Relaxed crystal structures

MoGaB (Pmma), relaxed in r2SCAN:
{"group": "Pmma", "cell": {"a": 2.969, "b": 3.031, "c": 8.635}, "sites": [["Mo", "2f", 0.25, 0.5, 0.853], ["Ga", "2e", 0.25, 0, 0.3647], ["B", "2e", 0.25, 0, 0.0554]]}

MoGaB (Cmmm), relaxed in r2SCAN:
{"group": "Cmmm", "cell": {"a": 2.994, "b": 17.305, "c": 3.047}, "sites": [["Mo", "4i", 0, 0.1776, 0], ["Ga", "4j", 0, 0.4286, 0.5], ["B", "4j", 0, 0.2783, 0.5]]}

Mo2GeB2 (Cmcm), relaxed in r2SCAN:
{"group": "Cmcm", "cell": {"a": 3.117, "b": 25.32, "c": 3.057}, "sites": [["Mo", "4c", 0, 0.3827, 0.25], ["Mo", "4c", 0, 0.7151, 0.25], ["Ge", "4c", 0, 0.0471, 0.25], ["B", "4c", 0, 0.1466, 0.25], ["B", "4c", 0, 0.8148, 0.25]]}

Mo2SiB2 (Cmcm), relaxed in r2SCAN:
{"group": "Cmcm", "cell": {"a": 3.113, "b": 24.014, "c": 3.048}, "sites": [["Mo", "4c", 0, 0.3908, 0.25], ["Mo", "4c", 0, 0.7132, 0.25], ["Si", "4c", 0, 0.0431, 0.25], ["B", "4c", 0, 0.1407, 0.25], ["B", "4c", 0, 0.8185, 0.25]]}

Ta3Mo2Ru3B2 (Amm2), relaxed in r2SCAN:
{"group": "Amm2", "cell": {"a": 3.087, "b": 3.241, "c": 27.216}, "sites": [["B", "2a", 0, 0, 0.017], ["B", "2b", 0.5, 0, 0.9787], ["Mo", "2b", 0.5, 0, 0.5391], ["Mo", "2a", 0, 0, 0.4509], ["Ru", "2a", 0, 0, 0.107], ["Ru", "2a", 0, 0, 0.2159], ["Ru", "2a", 0, 0, 0.3304], ["Ta", "2b", 0.5, 0, 0.6564], ["Ta", "2b", 0.5, 0, 0.7731], ["Ta", "2b", 0.5, 0, 0.8873]]}

Mo2PdB3 (Cmcm), relaxed in r2SCAN:
{"group": "Cmcm", "cell": {"a": 3.171, "b": 25.297, "c": 3.081}, "sites": [["Pd", "4c", 0, 0.4535, 0.25], ["Mo", "4c", 0, 0.1193, 0.25], ["Mo", "4c", 0, 0.7845, 0.25], ["B", "4c", 0, 0.0214, 0.25], ["B", "4c", 0, 0.6853, 0.25], ["B", "4c", 0, 0.3539, 0.25]]}

MoRu2B (Cmcm), relaxed in r2SCAN:
{"group": "Cmcm", "cell": {"a": 2.88, "b": 9.154, "c": 7.303}, "sites": [["Ru", "8f", 0, 0.1346, 0.0632], ["Mo", "4c", 0, 0.4276, 0.25], ["B", "4c", 0, 0.7304, 0.25]]}

MoReRuB (Amm2), relaxed in r2SCAN:
{"group": "Amm2", "cell": {"a": 7.322, "b": 2.937, "c": 9.149}, "sites": [["Ru", "4c", 0.1882, 0, 0.1346], ["Re", "4c", 0.3054, 0, 0.861], ["Mo", "2a", 0, 0, 0.4229], ["Mo", "2b", 0.5, 0, 0.5702], ["B", "2a", 0, 0, 0.7291], ["B", "2b", 0.5, 0, 0.2683]]}
